Relaxed structures from a DFT study of the As vacancy at the Ga core of the 30° Shockley partial in GaAs (F-43m)

They can include metastable forms and reference structures, such as a clean host or a free molecule. Learned potentials proposed many of the starting structures, and made any amorphous part.

The defect in the dipole's cell (As287Ga288, charge -1), relaxed in r2SCAN:
575
Lattice="21.4436 -19.6645 0.9696 20.3312 19.6645 -0.8532 0 0 16.0337" pbc="T T T"
As 12.493 9.413 -0.363
Ga 28.728 10.22 -0.278
Ga 14.819 10.254 -0.252
As 14.826 12.722 -0.256
As 17.201 6.14 -0.183
Ga 26.473 6.929 -0.19
As 19.488 9.401 -0.168
As 26.431 9.384 -0.201
Ga 21.807 10.209 -0.157
Ga 17.159 13.523 -0.161
Ga 24.111 13.475 -0.153
As 21.931 2.852 -0.058
Ga 17.272 3.688 -0.111
Ga 24.24 3.664 -0.08
As 24.164 6.118 -0.14
Ga 19.524 6.947 -0.147
As 21.8 12.664 -0.131
As 24.129 15.931 -0.085
As 17.211 15.982 -0.103
Ga 19.545 16.794 -0.048
As 12.976 -0.451 0.145
As 19.747 -0.409 0.074
Ga 15.225 0.419 0.059
Ga 22.057 0.4 0.059
Ga 26.869 -2.861 0.248
Ga 12.989 -2.913 0.289
As 29.291 -6.944 0.404
As 31.638 -3.598 0.393
Ga 10.729 -6.301 0.472
Ga 31.619 -6.067 0.493
As 10.757 -3.891 0.477
As 8.392 -7.008 0.599
Ga 6.093 -2.904 0.717
Ga 33.993 -2.771 0.808
As 6.132 -0.428 0.854
As 41.126 -0.403 1.048
Ga 3.89 0.441 0.954
Ga 38.794 0.422 1.047
As 34.118 -0.322 1.193
As 4.215 2.883 1.197
Ga 6.577 3.687 1.264
As 6.634 6.143 1.368
Ga 34.47 3.769 1.51
As 34.517 6.211 1.546
Ga 8.98 6.931 1.557
Ga 11.328 10.258 1.616
As 11.432 2.812 1.684
As 32.179 2.999 1.695
As 13.693 6.135 1.722
Ga 29.92 6.992 1.689
As 29.894 9.435 1.706
As 9.58 -0.617 1.765
Ga 13.75 3.68 1.801
As 27.638 6.119 1.805
Ga 16.02 6.96 1.801
As 15.995 9.419 1.766
As 22.965 9.388 1.846
Ga 18.321 10.229 1.827
Ga 25.277 10.197 1.812
As 18.324 12.688 1.845
As 25.261 12.651 1.835
As 25.409 2.849 1.929
As 18.448 2.862 1.919
Ga 20.764 3.672 1.933
Ga 27.715 3.654 1.86
As 20.69 6.126 1.868
Ga 23.006 6.933 1.864
Ga 20.647 13.496 1.878
As 20.691 15.954 1.947
Ga 23.009 16.776 1.943
As 30.043 -0.422 2.014
Ga 25.569 0.396 2.026
As 16.295 -0.409 2.119
As 23.255 -0.417 2.063
Ga 11.767 0.399 2.078
Ga 18.599 0.414 2.08
As 18.705 -16.786 2.187
Ga 21.019 -15.96 2.162
As 21.097 -13.503 2.246
As 21.05 -3.679 2.198
Ga 16.415 -2.862 2.22
Ga 23.366 -2.869 2.203
Ga 16.488 -12.658 2.314
Ga 23.417 -12.685 2.258
As 16.5 -10.207 2.337
As 23.445 -10.228 2.289
Ga 18.808 -9.397 2.292
Ga 25.771 -9.415 2.333
As 25.766 -6.96 2.31
As 18.79 -6.944 2.276
Ga 21.103 -6.132 2.261
As 14.12 -3.697 2.309
As 28.058 -3.685 2.294
Ga 30.386 -2.833 2.326
Ga 14.157 -6.151 2.354
Ga 28.093 -6.138 2.38
Ga 9.553 -3.007 2.408
Ga 32.175 0.643 2.38
As 30.448 -10.26 2.484
Ga 11.876 -9.434 2.473
As 11.861 -6.99 2.499
As 32.79 -6.936 2.532
Ga 7.234 -6.205 2.619
Ga 35.128 -6.131 2.728
As 7.247 -3.758 2.668
Ga 7.483 0.414 2.743
As 35.175 -3.673 2.799
Ga 37.527 -2.878 2.901
As 2.797 -0.421 2.95
Ga 0.5 0.423 2.986
As 37.764 -0.423 3.097
Ga 35.483 0.385 3.146
As 7.793 2.827 3.257
As 35.61 2.868 3.453
Ga 10.17 3.588 3.608
As 10.163 6.072 3.594
Ga 33.377 7.003 3.57
As 12.494 9.406 3.648
Ga 31.098 3.842 3.718
As 31.055 6.259 3.703
Ga 12.494 6.934 3.7
Ga 28.743 10.215 3.734
As 14.937 2.858 3.849
As 17.194 6.135 3.825
Ga 26.485 6.933 3.816
As 19.487 9.402 3.837
As 26.439 9.389 3.806
Ga 14.826 10.227 3.764
Ga 21.807 10.213 3.85
As 14.841 12.687 3.778
As 21.941 2.855 3.95
As 28.858 2.853 3.874
Ga 17.265 3.679 3.901
Ga 24.25 3.662 3.931
As 24.175 6.118 3.869
Ga 19.519 6.945 3.861
As 21.807 12.672 3.873
Ga 17.172 13.495 3.861
Ga 24.123 13.487 3.853
As 24.167 15.948 3.92
As 17.225 15.951 3.938
Ga 28.935 0.374 4.043
Ga 19.551 16.775 3.973
As 19.797 -0.409 4.078
As 26.649 -0.428 4.095
Ga 15.071 0.414 4.093
Ga 22.103 0.404 4.066
As 22.17 -16.782 4.157
Ga 17.566 -15.957 4.214
Ga 24.5 -15.954 4.175
As 17.584 -3.681 4.222
As 24.54 -3.691 4.23
Ga 19.888 -2.862 4.193
As 12.741 -0.431 4.2
As 17.635 -13.497 4.295
As 24.578 -13.499 4.264
Ga 19.944 -12.679 4.259
Ga 26.911 -12.686 4.33
As 19.963 -10.222 4.292
Ga 22.28 -9.407 4.29
As 15.329 -6.954 4.344
As 22.266 -6.953 4.274
Ga 17.633 -6.133 4.282
Ga 24.588 -6.144 4.299
Ga 12.941 -2.88 4.302
Ga 26.864 -2.873 4.266
As 13.048 -10.227 4.447
As 26.948 -10.225 4.351
Ga 15.348 -9.403 4.354
As 29.298 -6.937 4.411
As 31.659 -3.59 4.408
Ga 29.284 -9.407 4.46
Ga 10.669 -6.138 4.491
Ga 31.632 -6.07 4.501
As 10.636 -3.657 4.501
As 8.384 -6.997 4.61
Ga 6.158 -2.904 4.718
Ga 34.041 -2.848 4.818
As 6.394 -0.438 4.81
Ga 4.061 0.416 4.922
Ga 32.26 0.653 4.864
As 41.146 -0.423 5.099
Ga 38.865 0.423 5.148
As 34.396 -0.431 5.193
As 4.238 2.872 5.194
Ga 6.589 3.675 5.256
As 6.642 6.136 5.364
Ga 34.515 3.757 5.482
As 34.536 6.2 5.548
Ga 8.984 6.929 5.558
Ga 11.326 10.256 5.624
As 11.388 2.787 5.714
As 32.241 2.968 5.673
As 13.681 6.114 5.734
Ga 29.922 6.983 5.745
As 29.896 9.428 5.733
Ga 13.729 3.652 5.818
As 27.633 6.126 5.824
Ga 16.012 6.944 5.814
As 15.994 9.403 5.785
Ga 18.322 10.213 5.839
Ga 25.274 10.191 5.82
As 25.253 12.644 5.847
As 18.453 2.864 5.925
Ga 20.769 3.672 5.941
Ga 27.704 3.667 5.868
As 20.691 6.126 5.875
Ga 23.007 6.931 5.87
As 22.962 9.386 5.852
As 18.333 12.67 5.864
Ga 20.653 13.488 5.888
Ga 23.018 16.778 5.945
As 30.279 -0.353 6.009
As 25.404 2.848 5.951
As 20.7 15.945 5.961
As 16.32 -0.414 6.068
As 23.239 -0.419 6.108
Ga 18.618 0.414 6.054
Ga 25.545 0.396 6.106
As 18.71 -16.78 6.204
Ga 21.024 -15.953 6.175
As 21.048 -3.68 6.211
Ga 16.416 -2.866 6.215
Ga 23.364 -2.871 6.215
As 21.098 -13.497 6.256
Ga 16.503 -12.662 6.317
Ga 23.417 -12.675 6.268
As 16.504 -10.211 6.349
As 23.449 -10.219 6.297
Ga 18.811 -9.399 6.302
Ga 25.776 -9.405 6.344
As 18.789 -6.946 6.29
As 25.777 -6.948 6.317
Ga 14.161 -6.156 6.349
Ga 21.102 -6.133 6.272
As 14.122 -3.702 6.287
As 28.087 -3.662 6.301
Ga 30.42 -2.791 6.342
Ga 11.628 0.388 6.273
As 11.864 -6.997 6.442
Ga 28.108 -6.122 6.388
As 30.448 -10.261 6.491
Ga 11.876 -9.44 6.451
As 32.786 -6.936 6.546
Ga 7.225 -6.216 6.637
Ga 9.518 -3.004 6.625
As 7.219 -3.774 6.713
Ga 35.131 -6.157 6.754
As 35.179 -3.703 6.834
Ga 37.522 -2.886 6.926
As 2.854 -0.418 6.907
Ga 7.338 0.433 6.942
Ga 0.563 0.422 6.973
As 37.731 -0.423 7.154
Ga 35.457 0.461 7.209
As 9.511 -0.61 7.252
As 7.753 2.851 7.284
As 35.607 2.912 7.479
Ga 10.146 3.604 7.63
As 10.153 6.08 7.605
Ga 33.378 6.991 7.576
As 31.092 6.144 7.716
Ga 12.489 6.933 7.707
As 12.492 9.402 7.653
Ga 28.729 10.213 7.746
Ga 31.133 3.675 7.751
As 17.199 6.14 7.837
Ga 26.473 6.927 7.834
As 26.431 9.381 7.817
Ga 14.824 10.227 7.78
As 14.837 12.687 7.807
As 14.956 2.857 7.856
As 28.849 2.868 7.89
Ga 17.271 3.689 7.906
Ga 24.245 3.662 7.948
As 24.164 6.117 7.881
Ga 19.523 6.946 7.871
As 19.487 9.4 7.851
Ga 21.805 10.208 7.86
As 21.799 12.663 7.889
Ga 17.171 13.488 7.87
Ga 24.11 13.475 7.865
As 24.128 15.931 7.936
Ga 29.129 0.43 8.044
As 21.934 2.852 7.963
As 17.225 15.944 7.956
Ga 19.56 16.771 7.989
As 19.754 -0.408 8.098
As 26.795 -0.41 8.098
Ga 15.222 0.418 8.075
Ga 22.068 0.4 8.094
As 22.184 -16.783 8.162
Ga 17.581 -15.953 8.236
Ga 24.513 -15.957 8.176
As 17.568 -3.678 8.232
As 24.55 -3.681 8.234
Ga 19.876 -2.861 8.202
As 12.973 -0.452 8.161
As 17.641 -13.495 8.308
As 24.582 -13.501 8.265
Ga 19.949 -12.678 8.271
Ga 26.917 -12.696 8.333
As 19.968 -10.221 8.301
Ga 22.284 -9.404 8.299
As 22.274 -6.949 8.281
Ga 17.621 -6.133 8.292
Ga 24.595 -6.136 8.305
Ga 12.987 -2.913 8.306
Ga 26.875 -2.863 8.269
As 26.949 -10.232 8.358
Ga 15.337 -9.407 8.363
As 15.314 -6.954 8.354
As 29.294 -6.939 8.42
As 31.646 -3.583 8.431
As 13.03 -10.219 8.454
Ga 29.283 -9.412 8.469
Ga 10.726 -6.3 8.489
Ga 31.623 -6.064 8.515
As 10.754 -3.89 8.493
As 8.391 -7.013 8.617
Ga 6.092 -2.902 8.735
Ga 34.037 -2.861 8.849
As 6.128 -0.427 8.874
Ga 3.886 0.441 8.979
As 34.166 -0.387 9.121
As 41.215 -0.429 9.106
Ga 38.928 0.408 9.148
As 4.211 2.882 9.216
Ga 6.575 3.684 9.28
As 6.631 6.14 9.385
Ga 34.49 3.751 9.538
As 34.534 6.196 9.562
Ga 8.978 6.927 9.572
Ga 11.325 10.251 9.628
As 11.43 2.812 9.7
As 13.691 6.134 9.74
Ga 29.931 6.967 9.724
As 29.899 9.417 9.726
As 9.578 -0.616 9.778
As 32.233 2.925 9.79
Ga 13.748 3.679 9.818
As 27.638 6.122 9.831
Ga 16.019 6.957 9.825
As 15.995 9.414 9.801
Ga 25.274 10.197 9.828
As 18.445 2.862 9.935
Ga 27.717 3.662 9.915
As 20.687 6.126 9.886
Ga 23.003 6.934 9.882
As 22.963 9.388 9.862
Ga 18.322 10.222 9.853
As 18.327 12.679 9.883
As 25.261 12.651 9.851
Ga 20.648 13.488 9.904
As 25.414 2.847 9.958
Ga 20.761 3.673 9.951
As 20.695 15.944 9.986
Ga 23.011 16.773 9.969
As 16.29 -0.409 10.135
As 23.281 -0.414 10.097
As 30.238 -0.392 10.132
Ga 11.765 0.399 10.093
Ga 18.593 0.413 10.096
Ga 25.608 0.394 10.091
As 18.726 -16.792 10.217
Ga 21.038 -15.96 10.187
As 21.055 -3.677 10.214
Ga 16.414 -2.862 10.237
Ga 23.373 -2.866 10.221
As 21.101 -13.503 10.265
Ga 16.502 -12.665 10.329
Ga 23.42 -12.685 10.276
As 23.445 -10.228 10.306
Ga 18.811 -9.399 10.308
Ga 25.77 -9.415 10.35
As 25.765 -6.958 10.324
As 18.793 -6.946 10.293
Ga 21.106 -6.131 10.277
As 14.119 -3.698 10.325
As 28.055 -3.679 10.304
As 16.504 -10.213 10.353
Ga 14.155 -6.152 10.37
Ga 28.092 -6.137 10.397
Ga 9.552 -3.005 10.424
Ga 30.384 -2.845 10.39
As 30.444 -10.266 10.502
Ga 11.874 -9.435 10.487
As 11.86 -6.991 10.513
As 32.779 -6.947 10.551
Ga 7.232 -6.202 10.634
As 7.246 -3.756 10.684
Ga 32.438 0.599 10.663
Ga 35.106 -6.109 10.767
Ga 7.485 0.416 10.761
Ga 35.64 0.534 10.821
As 35.098 -3.652 10.911
Ga 37.467 -2.928 10.93
As 2.812 -0.425 10.989
Ga 0.522 0.42 11.053
As 37.783 -0.468 11.163
As 7.793 2.828 11.274
As 35.609 2.887 11.521
Ga 10.17 3.589 11.625
As 10.163 6.073 11.612
Ga 33.372 7.001 11.581
As 31.07 6.218 11.73
Ga 12.493 6.938 11.717
As 12.49 9.41 11.665
Ga 28.742 10.219 11.743
Ga 31.149 3.786 11.819
As 17.193 6.133 11.846
Ga 26.48 6.939 11.837
As 26.437 9.394 11.822
Ga 14.816 10.247 11.79
As 14.823 12.711 11.81
As 14.934 2.859 11.866
As 28.881 2.853 11.909
Ga 17.262 3.678 11.918
Ga 24.245 3.665 11.949
As 24.171 6.121 11.884
Ga 19.518 6.944 11.881
As 19.488 9.4 11.859
Ga 21.808 10.211 11.87
As 21.811 12.669 11.896
Ga 17.156 13.509 11.886
Ga 24.125 13.485 11.872
As 24.173 15.945 11.941
As 21.936 2.855 11.965
As 17.195 15.965 11.976
Ga 19.527 16.776 11.997
As 19.789 -0.411 12.09
As 26.764 -0.411 12.138
Ga 15.066 0.415 12.108
Ga 22.093 0.403 12.077
Ga 29.101 0.381 12.148
As 22.173 -16.785 12.188
Ga 17.588 -15.965 12.249
Ga 24.502 -15.959 12.198
As 17.584 -3.682 12.237
As 24.548 -3.683 12.246
Ga 19.888 -2.863 12.208
As 12.738 -0.43 12.216
As 17.636 -13.502 12.317
As 24.572 -13.506 12.284
Ga 19.946 -12.681 12.28
Ga 26.903 -12.698 12.348
As 19.963 -10.223 12.309
Ga 22.28 -9.406 12.307
As 22.269 -6.95 12.29
Ga 17.633 -6.134 12.298
Ga 24.593 -6.138 12.316
Ga 12.941 -2.879 12.317
Ga 26.874 -2.864 12.288
As 26.931 -10.243 12.368
Ga 15.348 -9.405 12.369
As 15.329 -6.955 12.358
As 29.261 -6.977 12.426
As 31.586 -3.681 12.413
As 13.048 -10.229 12.456
Ga 29.262 -9.433 12.477
Ga 10.669 -6.137 12.505
Ga 31.58 -6.117 12.513
As 10.636 -3.655 12.516
As 8.384 -6.994 12.622
Ga 6.162 -2.903 12.737
Ga 33.802 -2.491 12.79
As 6.406 -0.438 12.832
Ga 4.075 0.414 12.951
As 41.102 -0.421 13.135
Ga 33.183 0.044 13.102
Ga 38.805 0.426 13.25
As 4.243 2.871 13.215
Ga 6.592 3.676 13.276
As 6.643 6.136 13.381
Ga 34.401 3.787 13.593
As 34.528 6.219 13.557
Ga 8.985 6.931 13.576
Ga 11.326 10.268 13.642
As 32.24 2.748 13.705
As 11.389 2.789 13.732
Ga 29.92 6.998 13.744
As 29.893 9.439 13.738
Ga 13.729 3.656 13.836
As 13.68 6.118 13.752
As 27.633 6.13 13.836
Ga 16.011 6.949 13.832
As 15.992 9.409 13.8
Ga 25.274 10.193 13.837
As 18.451 2.862 13.94
Ga 27.702 3.668 13.886
As 20.69 6.126 13.891
Ga 23.005 6.932 13.886
As 22.964 9.386 13.87
Ga 18.32 10.221 13.857
As 25.256 12.645 13.865
As 18.329 12.678 13.88
Ga 20.651 13.492 13.905
As 25.4 2.849 13.96
Ga 20.765 3.673 13.956
As 20.698 15.948 13.975
Ga 23.017 16.779 13.959
As 16.315 -0.414 14.082
As 23.233 -0.42 14.107
As 30.546 -0.36 14.055
Ga 18.611 0.413 14.067
Ga 25.537 0.392 14.091
As 18.708 -16.777 14.246
Ga 21.022 -15.952 14.204
As 21.049 -3.68 14.227
Ga 16.416 -2.866 14.23
Ga 23.365 -2.871 14.23
As 21.095 -13.497 14.279
Ga 16.498 -12.658 14.337
Ga 23.413 -12.677 14.288
As 23.443 -10.222 14.316
Ga 18.81 -9.397 14.319
As 25.769 -6.953 14.337
As 18.789 -6.944 14.306
Ga 21.103 -6.133 14.289
As 14.122 -3.702 14.303
As 28.071 -3.674 14.322
Ga 30.391 -2.793 14.338
Ga 11.631 0.389 14.291
As 16.502 -10.207 14.364
Ga 25.769 -9.41 14.362
Ga 14.161 -6.155 14.364
Ga 28.099 -6.131 14.405
As 30.448 -10.261 14.507
Ga 11.875 -9.437 14.462
As 11.864 -6.995 14.455
As 32.776 -6.929 14.554
Ga 9.521 -3.005 14.642
Ga 7.227 -6.215 14.652
Ga 35.089 -6.035 14.745
As 7.223 -3.774 14.729
As 35.088 -3.559 14.77
Ga 37.439 -2.812 14.932
As 2.847 -0.418 14.922
Ga 0.55 0.418 14.992
Ga 7.347 0.435 14.961
Ga 34.962 0.553 15.003
As 37.428 -0.341 15.117
As 9.517 -0.611 15.272
As 7.757 2.853 15.303
As 35.579 2.931 15.521
Ga 10.149 3.607 15.648
As 10.156 6.084 15.623
Ga 33.367 7.009 15.59
Ga 31.141 3.721 15.658
As 31.077 6.18 15.715
Ga 12.491 6.941 15.726
Ga 29.113 0.398 15.93
As 14.957 2.857 15.873
As 28.864 2.858 15.878
As 26.768 -0.41 16.068
As 22.185 -16.786 16.183
Ga 24.513 -15.956 16.194
As 17.568 -3.677 16.248
Ga 19.876 -2.861 16.217
Ga 17.545 -15.936 16.259
As 17.631 -13.482 16.327
As 24.582 -13.501 16.283
Ga 19.941 -12.672 16.291
Ga 26.916 -12.697 16.349
As 19.966 -10.217 16.319
Ga 22.281 -9.404 16.318
As 22.271 -6.949 16.3
Ga 17.622 -6.131 16.308
Ga 24.593 -6.137 16.324
As 24.546 -3.683 16.254
As 26.947 -10.234 16.375
Ga 15.337 -9.401 16.379
As 15.314 -6.949 16.37
As 13.028 -10.205 16.468
Ga 29.28 -9.413 16.484
